Relaxed surfaces of BN (F-43m)

Miller indices refer to the conventional cell with roughly a = 3.6 Å. A slab's termination, or an adsorbate's site, needn't be the most stable one. Unless it was free, the lattice is the bulk crystal's, which may come from another functional.

A (110) slab (12 B and 12 N atoms), relaxed in LDA:
24
Lattice="2.532 0 0 0 3.5807 0 0 0 27.1058" pbc="T T F"
N 1.266 0.831 6.6
B 0 0.17 6.804
B 1.266 1.789 7.806
N 0 2.658 7.829
N 1.266 0.888 9.125
B 0 3.577 9.135
B 1.266 1.779 10.387
N 0 2.674 10.387
N 1.266 0.885 11.656
B 0 3.571 11.655
B 1.266 1.78 12.92
N 0 2.675 12.92
N 1.266 0.885 14.186
B 0 3.57 14.186
B 1.266 1.781 15.451
N 0 2.675 15.45
N 1.266 0.884 16.719
B 0 3.569 16.719
B 1.266 1.787 17.971
N 0 2.679 17.981
N 1.266 0.867 19.276
B 0 3.579 19.3
B 1.266 1.96 20.301
N 0 2.622 20.505

A (110) slab (24 B and 24 N atoms), relaxed in LDA:
48
Lattice="2.532 0 0 0 7.1615 0 0 0 28.3718" pbc="T T F"
N 1.266 0.841 6.596
B 0 0.164 6.746
B 1.266 2.134 7.335
N 0 5.994 7.425
N 0 2.746 7.707
B 1.266 5.431 7.877
B 0 3.56 8.973
N 1.266 4.482 9.031
N 1.266 0.799 9.235
B 0 0.122 9.389
N 0 2.69 10.334
B 1.266 1.807 10.361
B 1.266 5.327 10.377
N 0 6.196 10.4
B 0 3.552 11.623
N 1.266 4.442 11.635
N 1.266 0.886 11.677
B 0 7.153 11.688
B 1.266 1.772 12.928
N 0 2.664 12.91
B 1.266 5.344 12.91
N 0 6.242 12.926
N 1.266 0.873 14.199
B 0 3.559 14.171
N 1.266 4.454 14.173
B 0 7.14 14.201
N 0 2.661 15.446
B 1.266 5.353 15.443
B 1.266 1.763 15.461
N 0 6.245 15.462
N 1.266 0.862 16.737
B 0 3.572 16.683
N 1.266 4.467 16.695
B 0 7.133 16.749
B 1.266 1.746 17.995
N 0 2.616 17.972
B 1.266 5.388 18.011
N 0 6.271 18.037
B 0 3.703 18.982
N 1.266 4.379 19.136
N 1.266 0.901 19.34
B 0 7.141 19.399
B 1.266 1.85 20.495
N 0 6.327 20.665
N 0 2.413 20.947
B 1.266 5.715 21.037
B 0 3.745 21.626
N 1.266 4.422 21.776

A (331) slab (15 B and 15 N atoms), relaxed in LDA with the first 10 atoms held:
30
Lattice="2.532 0 0 1.266 5.5183 0 0 0 24.886" pbc="T T F"
N 0 0 10.697
B 2.532 4.647 10.903
N 1.266 2.033 11.519
B 2.532 1.162 11.724
N 2.532 4.066 12.34
B 1.266 3.195 12.546
N 2.532 0.581 13.162
B 2.532 5.228 13.367
N 1.266 2.614 13.983
B 2.532 1.743 14.189
N 1.266 0.937 6.581
B 2.532 0.356 6.968
B 1.266 2.345 7.04
N 2.532 3.01 7.292
N 1.266 4.981 8.171
B 2.532 4.106 8.322
B 2.532 0.641 9.248
N 1.266 1.438 9.164
N 2.532 3.514 9.848
B 1.266 2.639 10.02
N 2.532 4.607 14.879
B 1.266 3.733 15.067
B 1.266 0.369 15.61
N 2.532 1.123 15.63
N 1.266 3.098 16.556
B 2.532 2.221 16.772
B 1.266 4.188 17.581
N 2.532 4.77 17.959
B 1.266 0.728 18.133
N 2.532 1.425 18.052
